Relaxed structures: Mo on In2AsP(110)

The contact is strained to fit the semiconductor's face, in one or more orientations, and the learned potential PET-MAD chose the terminations. DFT then relaxed each cell, with the semiconductor's middle held.

A periodic cell with two interfaces (As17In34Mo64P22), relaxed in r2SCAN:
137
Lattice="0 6.001 0 -12.7437 0 0 1.8489 -0.6723 37.2757" pbc="T T T"
In -8.496 0.047 1.062
In -4.248 0.047 1.062
In 0 0.047 1.062
P -10.62 1.5 1.062
P -6.372 1.5 1.062
P -2.124 1.5 1.062
In -10.62 2.953 3.185
In -6.372 2.953 3.185
In -2.124 2.953 3.185
As -8.496 4.501 3.185
As -4.248 4.501 3.185
As 0 4.501 3.185
In -8.496 0.047 5.309
In -4.248 0.047 5.309
In 0 0.047 5.309
P -10.62 1.5 5.309
P -6.372 1.5 5.309
P -2.124 1.5 5.309
In -6.372 3.015 7.338
In -10.558 2.947 7.449
As 0.015 4.435 7.39
As -8.494 4.56 7.441
In -2.128 2.921 7.49
As -4.225 4.537 7.531
P -6.383 1.531 9.417
In 0.163 -0.111 9.549
P -2.013 1.413 9.598
P -10.557 1.54 9.588
In -8.442 -0.025 9.734
In -4.248 0.129 9.691
In -7.028 3.538 10.864
In -11.332 2.23 12.021
In -1.752 2.261 12.014
In -11.501 5.148 12.047
As -4.981 5.252 12.339
As -1.751 5.226 12.491
P -8.372 2.222 12.819
P -8.344 5.289 12.799
P -4.977 2.229 12.886
Mo -6.631 3.779 13.8
Mo -6.636 0.718 13.864
Mo -3.49 3.787 13.929
Mo -3.439 0.72 13.988
Mo -9.794 3.754 14.03
Mo -9.852 0.73 14.06
Mo -0.254 0.747 14.088
Mo -0.291 3.684 14.094
Mo -1.85 5.237 15.528
Mo -11.403 2.229 15.591
Mo -8.223 2.248 15.563
Mo -1.851 2.232 15.565
Mo -5.052 2.251 15.561
Mo -11.445 5.231 15.558
Mo -8.219 5.245 15.575
Mo -5.055 5.254 15.55
Mo -6.637 0.746 17.145
Mo -6.633 3.742 17.134
Mo -3.449 3.741 17.138
Mo -9.828 0.741 17.179
Mo -3.439 0.74 17.156
Mo -0.261 0.735 17.209
Mo -9.829 3.74 17.172
Mo -0.267 3.748 17.197
Mo -8.22 2.237 18.727
Mo -5.042 2.24 18.723
Mo -1.863 2.24 18.744
Mo -8.223 5.244 18.727
Mo -5.038 5.248 18.704
Mo -1.857 5.237 18.741
Mo -11.413 2.238 18.76
Mo -11.417 5.235 18.754
Mo -3.446 3.742 20.345
Mo -6.633 3.75 20.335
Mo -9.825 0.741 20.381
Mo -6.631 0.745 20.366
Mo -3.44 0.739 20.37
Mo -0.264 0.741 20.409
Mo -9.823 3.742 20.361
Mo -0.265 3.741 20.372
Mo -8.231 2.244 21.932
Mo -5.036 2.246 21.925
Mo -8.235 5.245 21.916
Mo -5.034 5.246 21.909
Mo -11.415 2.241 21.977
Mo -1.854 2.24 21.966
Mo -11.422 5.23 21.972
Mo -1.849 5.231 21.967
Mo -9.819 3.733 23.547
Mo -6.637 3.75 23.479
Mo -3.45 3.732 23.54
Mo -9.843 0.739 23.562
Mo -3.427 0.74 23.556
Mo -0.265 0.736 23.619
Mo -6.634 0.754 23.553
Mo -0.263 3.729 23.573
Mo -5.121 2.278 25.145
Mo -8.168 5.234 25.063
Mo -5.097 5.232 25.052
Mo -11.368 2.284 25.234
Mo -8.146 2.281 25.152
Mo -1.9 2.283 25.226
Mo -11.34 5.114 25.212
Mo -1.931 5.114 25.206
P -0.265 0.622 26.103
P -9.752 0.689 26.127
P -3.518 0.688 26.124
P -6.633 0.734 26.325
As -6.628 3.822 26.619
As -10.952 3.956 27.535
As -2.321 3.958 27.532
In -8.796 2.416 27.985
In -4.471 2.411 27.982
In -0.266 2.436 28.067
In -6.645 5.131 29.526
In -10.887 5.366 29.825
In -2.4 5.366 29.824
P -8.725 0.749 29.896
P -4.564 0.749 29.894
P -0.272 0.774 29.935
In -8.771 2.28 31.966
In -4.523 2.28 31.966
In -0.275 2.28 31.966
As -10.895 3.829 31.966
As -6.647 3.829 31.966
As -2.399 3.829 31.966
P -8.771 0.828 34.09
P -4.523 0.828 34.09
P -0.275 0.828 34.09
In -10.895 5.376 34.09
In -6.647 5.376 34.09
In -2.399 5.376 34.09
In -8.771 2.28 36.214
In -4.523 2.28 36.214
In -0.275 2.28 36.214
As -10.895 3.829 36.214
As -6.647 3.829 36.214
As -2.399 3.829 36.214
